Relaxed structures from a DFT study of an adlayer of CH on Ru(10-11)

They can include metastable forms and reference structures, such as a clean host or a free molecule. Learned potentials proposed many of the starting structures, and made any amorphous part.

A slab (C9H9Ru56), relaxed in rev-vdW-DF2 with the first 28 atoms held:
74
Lattice="9.7555 0 0 -4.8777 9.4871 0 0 0 22.5" pbc="T T F"
Ru 3.493 0 6
Ru 8.371 1.355 6
Ru 3.493 2.711 6
Ru -1.385 4.066 6
Ru 3.493 5.421 6
Ru -1.385 6.777 6
Ru 3.493 8.132 6
Ru 0.866 0 6.343
Ru 5.743 1.355 6.343
Ru 0.866 2.711 6.343
Ru 5.744 4.066 6.343
Ru 0.866 5.421 6.343
Ru 5.744 6.777 6.343
Ru 0.866 8.132 6.343
Ru 7.241 0 8.058
Ru 2.363 1.355 8.058
Ru 7.241 2.711 8.058
Ru 2.363 4.066 8.058
Ru -2.515 5.421 8.058
Ru 2.363 6.777 8.058
Ru -2.515 8.132 8.058
Ru 4.614 0 8.401
Ru -0.264 1.355 8.401
Ru 4.614 2.711 8.401
Ru -0.264 4.066 8.401
Ru 4.614 5.421 8.401
Ru -0.264 6.777 8.401
Ru 4.614 8.132 8.401
Ru 6.108 1.37 10.114
Ru 1.204 2.698 10.092
Ru 6.102 4.068 10.116
Ru 1.216 5.42 10.094
Ru 6.091 6.795 10.139
Ru 1.223 8.129 10.098
Ru -3.648 9.48 10.084
Ru -1.395 2.723 10.395
Ru 3.468 6.743 10.408
Ru -1.393 8.144 10.428
Ru 8.341 0.009 10.471
Ru 3.467 1.359 10.465
Ru 3.471 4.061 10.481
Ru -1.416 5.422 10.485
Ru 0.079 1.34 12.192
Ru 4.902 2.71 12.24
Ru 0.065 4.035 12.221
Ru 0.063 6.769 12.223
Ru 4.927 8.166 12.197
Ru 4.929 0.004 12.273
Ru 4.936 5.444 12.263
Ru 7.197 1.366 12.507
Ru 2.363 2.733 12.466
Ru 2.373 5.469 12.481
Ru 2.309 8.161 12.495
Ru -2.514 9.463 12.489
Ru 7.263 4.072 12.586
Ru -2.473 6.712 12.579
C 3.708 1.371 13.386
C -1.091 2.612 13.393
C 3.697 4.086 13.352
C -0.963 5.389 13.405
C 3.741 6.882 13.374
C -1.131 8.107 13.411
C 0.671 0.005 13.617
C 6.422 0.011 13.746
C 6.262 5.41 13.745
H 3.821 1.433 14.482
H -0.963 2.67 14.487
H 3.792 4.055 14.453
H -0.906 5.396 14.504
H 3.834 6.815 14.472
H -0.978 8.092 14.502
H 0.505 0.008 14.705
H 6.272 0.006 14.838
H 6.164 5.411 14.842

A slab (C11H11Ru56), relaxed in rev-vdW-DF2 with the first 28 atoms held:
78
Lattice="9.7555 0 0 -4.8777 9.4871 0 0 0 22.5" pbc="T T F"
Ru 3.493 0 6
Ru 8.371 1.355 6
Ru 3.493 2.711 6
Ru -1.385 4.066 6
Ru 3.493 5.421 6
Ru -1.385 6.777 6
Ru 3.493 8.132 6
Ru 0.866 0 6.343
Ru 5.743 1.355 6.343
Ru 0.866 2.711 6.343
Ru 5.744 4.066 6.343
Ru 0.866 5.421 6.343
Ru 5.744 6.777 6.343
Ru 0.866 8.132 6.343
Ru 7.241 0 8.058
Ru 2.363 1.355 8.058
Ru 7.241 2.711 8.058
Ru 2.363 4.066 8.058
Ru -2.515 5.421 8.058
Ru 2.363 6.777 8.058
Ru -2.515 8.132 8.058
Ru 4.614 0 8.401
Ru -0.264 1.355 8.401
Ru 4.614 2.711 8.401
Ru -0.264 4.066 8.401
Ru 4.614 5.421 8.401
Ru -0.264 6.777 8.401
Ru 4.614 8.132 8.401
Ru 1.254 0 10.145
Ru 6.106 1.343 10.087
Ru 1.231 2.714 10.126
Ru 6.092 4.042 10.128
Ru 1.212 5.443 10.129
Ru 6.109 6.775 10.127
Ru 1.227 8.142 10.088
Ru 3.49 1.352 10.429
Ru 8.363 2.693 10.429
Ru 3.467 4.105 10.435
Ru -1.412 5.38 10.436
Ru 3.485 6.794 10.429
Ru -1.391 8.137 10.429
Ru 8.345 -0.001 10.462
Ru 4.998 0 12.242
Ru 4.931 2.662 12.167
Ru 0.053 6.824 12.167
Ru 0.043 1.356 12.288
Ru 0.065 4.088 12.261
Ru 4.942 5.397 12.26
Ru 4.919 8.129 12.288
Ru 7.261 1.385 12.475
Ru 7.288 4.139 12.545
Ru 2.383 8.101 12.475
Ru 2.306 2.727 12.614
Ru 2.41 5.35 12.551
Ru -2.573 6.76 12.612
Ru -2.592 9.486 12.556
C -1.165 2.737 13.422
C 3.886 3.932 13.401
C -0.991 5.554 13.399
C 3.712 6.749 13.424
C 3.689 9.486 13.435
C 5.571 1.418 13.614
C 0.69 8.07 13.613
C 1.503 1.356 13.791
C 1.377 4.143 13.767
C 6.253 5.343 13.765
C -3.378 8.133 13.791
H 8.688 -0.001 14.529
H -1.025 2.728 14.515
H 3.971 3.985 14.496
H -0.91 5.502 14.495
H 3.856 6.758 14.516
H 5.451 1.422 14.708
H 0.569 8.065 14.707
H 1.242 1.341 14.861
H 1.224 4.15 14.858
H 6.101 5.332 14.856
H -3.641 8.15 14.86

A slab (C11H11Ru56), relaxed in rev-vdW-DF2 with the first 28 atoms held:
78
Lattice="9.7555 0 0 -4.8777 9.4871 0 0 0 22.5" pbc="T T F"
Ru 3.493 0 6
Ru 8.371 1.355 6
Ru 3.493 2.711 6
Ru -1.385 4.066 6
Ru 3.493 5.421 6
Ru -1.385 6.777 6
Ru 3.493 8.132 6
Ru 0.866 0 6.343
Ru 5.743 1.355 6.343
Ru 0.866 2.711 6.343
Ru 5.744 4.066 6.343
Ru 0.866 5.421 6.343
Ru 5.744 6.777 6.343
Ru 0.866 8.132 6.343
Ru 7.241 0 8.058
Ru 2.363 1.355 8.058
Ru 7.241 2.711 8.058
Ru 2.363 4.066 8.058
Ru -2.515 5.421 8.058
Ru 2.363 6.777 8.058
Ru -2.515 8.132 8.058
Ru 4.614 0 8.401
Ru -0.264 1.355 8.401
Ru 4.614 2.711 8.401
Ru -0.264 4.066 8.401
Ru 4.614 5.421 8.401
Ru -0.264 6.777 8.401
Ru 4.614 8.132 8.401
Ru 1.245 0.002 10.142
Ru 6.088 1.348 10.104
Ru 1.222 2.715 10.127
Ru 6.094 4.058 10.104
Ru 1.222 5.438 10.129
Ru 6.116 6.782 10.13
Ru 1.229 8.128 10.059
Ru 3.467 1.361 10.418
Ru 8.359 2.684 10.434
Ru 3.482 4.088 10.449
Ru -1.415 5.387 10.429
Ru 3.482 6.793 10.423
Ru -1.38 8.138 10.429
Ru 8.34 0.004 10.466
Ru 4.904 2.668 12.208
Ru 4.941 5.417 12.248
Ru 0.055 6.822 12.165
Ru 0.078 9.466 12.174
Ru 0.046 1.362 12.274
Ru 0.048 4.09 12.254
Ru 4.902 8.133 12.269
Ru 7.254 1.402 12.472
Ru 7.258 4.13 12.546
Ru 2.407 5.344 12.547
Ru 2.364 8.111 12.46
Ru 2.309 0.034 12.624
Ru -2.574 6.771 12.609
Ru 2.357 2.699 12.699
C 8.54 0.015 13.388
C 3.937 1.231 13.43
C -1.181 2.736 13.393
C 3.882 4.021 13.411
C -0.997 5.563 13.393
C 3.689 6.758 13.418
C 0.688 8.134 13.598
C 1.336 1.359 13.803
C 1.364 4.143 13.765
C 6.244 5.355 13.759
C -3.39 8.131 13.791
H 8.643 0.044 14.486
H 4.016 1.278 14.526
H -1.057 2.7 14.489
H 3.985 4.052 14.505
H -0.92 5.503 14.489
H 3.844 6.76 14.509
H 0.515 8.129 14.685
H 6.084 5.353 14.848
H 1.128 1.341 14.884
H 1.189 4.178 14.852
H -3.68 8.126 14.854

A slab (C11H11Ru56), relaxed in rev-vdW-DF2 with the first 28 atoms held:
78
Lattice="9.7555 0 0 -4.8777 9.4871 0 0 0 22.5" pbc="T T F"
Ru 3.493 0 6
Ru 8.371 1.355 6
Ru 3.493 2.711 6
Ru -1.385 4.066 6
Ru 3.493 5.421 6
Ru -1.385 6.777 6
Ru 3.493 8.132 6
Ru 0.866 0 6.343
Ru 5.743 1.355 6.343
Ru 0.866 2.711 6.343
Ru 5.744 4.066 6.343
Ru 0.866 5.421 6.343
Ru 5.744 6.777 6.343
Ru 0.866 8.132 6.343
Ru 7.241 0 8.058
Ru 2.363 1.355 8.058
Ru 7.241 2.711 8.058
Ru 2.363 4.066 8.058
Ru -2.515 5.421 8.058
Ru 2.363 6.777 8.058
Ru -2.515 8.132 8.058
Ru 4.614 0 8.401
Ru -0.264 1.355 8.401
Ru 4.614 2.711 8.401
Ru -0.264 4.066 8.401
Ru 4.614 5.421 8.401
Ru -0.264 6.777 8.401
Ru 4.614 8.132 8.401
Ru 6.113 1.357 10.134
Ru 1.208 2.69 10.133
Ru 6.1 4.071 10.138
Ru 1.216 5.425 10.109
Ru 6.092 6.797 10.131
Ru 1.236 8.127 10.096
Ru -3.643 9.484 10.072
Ru 3.476 1.339 10.429
Ru 8.345 2.719 10.409
Ru 3.474 6.765 10.383
Ru -1.397 8.146 10.433
Ru 3.482 9.462 10.448
Ru 3.468 4.065 10.488
Ru -1.4 5.444 10.456
Ru 0.05 1.309 12.179
Ru 0.049 4.05 12.239
Ru 4.925 5.472 12.249
Ru 0.028 6.799 12.21
Ru 4.93 8.162 12.193
Ru 4.93 2.703 12.261
Ru 0.037 9.474 12.264
Ru -2.491 6.713 12.548
Ru 2.322 8.156 12.475
Ru -2.514 9.483 12.477
Ru 7.172 1.381 12.618
Ru 2.392 2.777 12.559
Ru 2.373 5.426 12.567
Ru 7.252 4.057 12.718
C 3.687 1.35 13.419
C -0.988 2.582 13.414
C 3.83 4.103 13.398
C -0.995 5.43 13.411
C 3.727 6.905 13.4
C -1.162 8.117 13.412
C -4.204 9.483 13.61
C 1.375 4.085 13.73
C 6.213 2.7 13.803
C 6.236 5.511 13.765
C 1.519 9.397 13.764
H 3.842 1.344 14.51
H -0.872 2.614 14.507
H 3.912 4.103 14.495
H -0.881 5.487 14.504
H 3.88 6.87 14.492
H -1.004 8.102 14.502
H 0.506 0.002 14.698
H 1.25 4.079 14.825
H 1.297 9.38 14.843
H 5.99 2.677 14.88
H 6.062 5.54 14.853

A slab (C11H11Ru56), relaxed in rev-vdW-DF2 with the first 28 atoms held:
78
Lattice="9.7555 0 0 -4.8777 9.4871 0 0 0 22.5" pbc="T T F"
Ru 3.493 0 6
Ru 8.371 1.355 6
Ru 3.493 2.711 6
Ru -1.385 4.066 6
Ru 3.493 5.421 6
Ru -1.385 6.777 6
Ru 3.493 8.132 6
Ru 0.866 0 6.343
Ru 5.743 1.355 6.343
Ru 0.866 2.711 6.343
Ru 5.744 4.066 6.343
Ru 0.866 5.421 6.343
Ru 5.744 6.777 6.343
Ru 0.866 8.132 6.343
Ru 7.241 0 8.058
Ru 2.363 1.355 8.058
Ru 7.241 2.711 8.058
Ru 2.363 4.066 8.058
Ru -2.515 5.421 8.058
Ru 2.363 6.777 8.058
Ru -2.515 8.132 8.058
Ru 4.614 0 8.401
Ru -0.264 1.355 8.401
Ru 4.614 2.711 8.401
Ru -0.264 4.066 8.401
Ru 4.614 5.421 8.401
Ru -0.264 6.777 8.401
Ru 4.614 8.132 8.401
Ru 1.226 0.003 10.108
Ru 6.11 1.351 10.134
Ru 6.12 4.072 10.137
Ru 1.232 5.414 10.067
Ru 6.116 6.784 10.147
Ru 1.232 8.114 10.131
Ru 1.203 2.714 10.151
Ru 8.34 2.714 10.397
Ru 3.471 4.073 10.431
Ru -1.38 5.435 10.44
Ru 3.472 6.745 10.411
Ru -1.399 8.149 10.412
Ru 3.487 1.375 10.459
Ru 3.492 9.464 10.453
Ru 0.061 1.396 12.188
Ru 0.051 4.106 12.187
Ru 0.063 6.747 12.173
Ru 4.954 8.111 12.181
Ru 4.941 2.723 12.265
Ru 4.906 5.432 12.261
Ru 0.058 9.452 12.261
Ru 2.366 5.428 12.466
Ru 2.396 8.21 12.481
Ru 7.216 1.386 12.625
Ru 2.403 2.641 12.56
Ru 7.19 4.062 12.605
Ru -2.564 6.811 12.626
Ru -2.513 9.479 12.685
C 3.855 1.327 13.431
C -1.01 2.754 13.38
C 3.687 4.071 13.414
C 3.689 6.881 13.389
C -0.979 7.99 13.432
C 0.682 5.425 13.604
C 1.315 1.407 13.735
C 6.235 2.718 13.785
C 6.369 5.437 13.79
C -3.604 8.164 13.762
C 1.518 9.412 13.755
H 3.957 1.364 14.525
H -0.907 2.758 14.477
H 3.833 4.074 14.506
H 3.824 6.837 14.482
H -0.869 8.035 14.526
H 0.518 5.431 14.693
H 1.124 1.45 14.818
H 6.068 5.427 14.849
H -3.842 8.138 14.835
H 1.291 9.384 14.833
H 6.053 2.729 14.87

A slab (C14H14Ru56), relaxed in rev-vdW-DF2 with the first 28 atoms held:
84
Lattice="9.7555 0 0 -4.8777 9.4871 0 0 0 22.5" pbc="T T F"
Ru 3.493 0 6
Ru 8.371 1.355 6
Ru 3.493 2.711 6
Ru -1.385 4.066 6
Ru 3.493 5.421 6
Ru -1.385 6.777 6
Ru 3.493 8.132 6
Ru 0.866 0 6.343
Ru 5.743 1.355 6.343
Ru 0.866 2.711 6.343
Ru 5.744 4.066 6.343
Ru 0.866 5.421 6.343
Ru 5.744 6.777 6.343
Ru 0.866 8.132 6.343
Ru 7.241 0 8.058
Ru 2.363 1.355 8.058
Ru 7.241 2.711 8.058
Ru 2.363 4.066 8.058
Ru -2.515 5.421 8.058
Ru 2.363 6.777 8.058
Ru -2.515 8.132 8.058
Ru 4.614 0 8.401
Ru -0.264 1.355 8.401
Ru 4.614 2.711 8.401
Ru -0.264 4.066 8.401
Ru 4.614 5.421 8.401
Ru -0.264 6.777 8.401
Ru 4.614 8.132 8.401
Ru 1.234 0.001 10.117
Ru 6.112 1.357 10.117
Ru 1.234 2.712 10.117
Ru 6.112 4.067 10.117
Ru 1.235 5.422 10.117
Ru 6.112 6.778 10.117
Ru 1.234 8.133 10.117
Ru 3.483 1.352 10.418
Ru 8.361 2.708 10.418
Ru 3.483 4.063 10.418
Ru -1.395 5.418 10.418
Ru 3.483 6.774 10.418
Ru -1.395 8.129 10.418
Ru 3.483 9.484 10.418
Ru 4.905 0.003 12.211
Ru 0.027 1.358 12.211
Ru 4.904 2.714 12.212
Ru 0.027 4.069 12.211
Ru 4.905 5.424 12.211
Ru 0.027 6.78 12.211
Ru 4.905 8.135 12.212
Ru 2.368 0.003 12.663
Ru 7.245 1.358 12.663
Ru 2.368 2.713 12.663
Ru 7.246 4.069 12.663
Ru 2.368 5.424 12.663
Ru -2.51 6.779 12.663
Ru 2.368 8.135 12.663
C 8.702 0.002 13.417
C 3.825 1.357 13.417
C -1.053 2.713 13.416
C 3.824 4.068 13.417
C -1.053 5.423 13.417
C 3.824 6.778 13.417
C -1.053 8.134 13.417
C 6.208 0.003 13.749
C 1.33 1.358 13.749
C 6.208 2.714 13.749
C 1.33 4.069 13.749
C 6.208 5.424 13.749
C 1.33 6.78 13.749
C -3.547 8.136 13.749
H 8.854 0.002 14.506
H 3.976 1.357 14.506
H -0.902 2.713 14.505
H 3.976 4.068 14.505
H -0.901 5.423 14.506
H 3.976 6.778 14.505
H -0.901 8.134 14.505
H 5.98 0.005 14.827
H 1.102 1.36 14.826
H 5.98 2.715 14.826
H 1.102 4.07 14.827
H 5.98 5.426 14.827
H 1.102 6.781 14.826
H -3.774 8.136 14.827
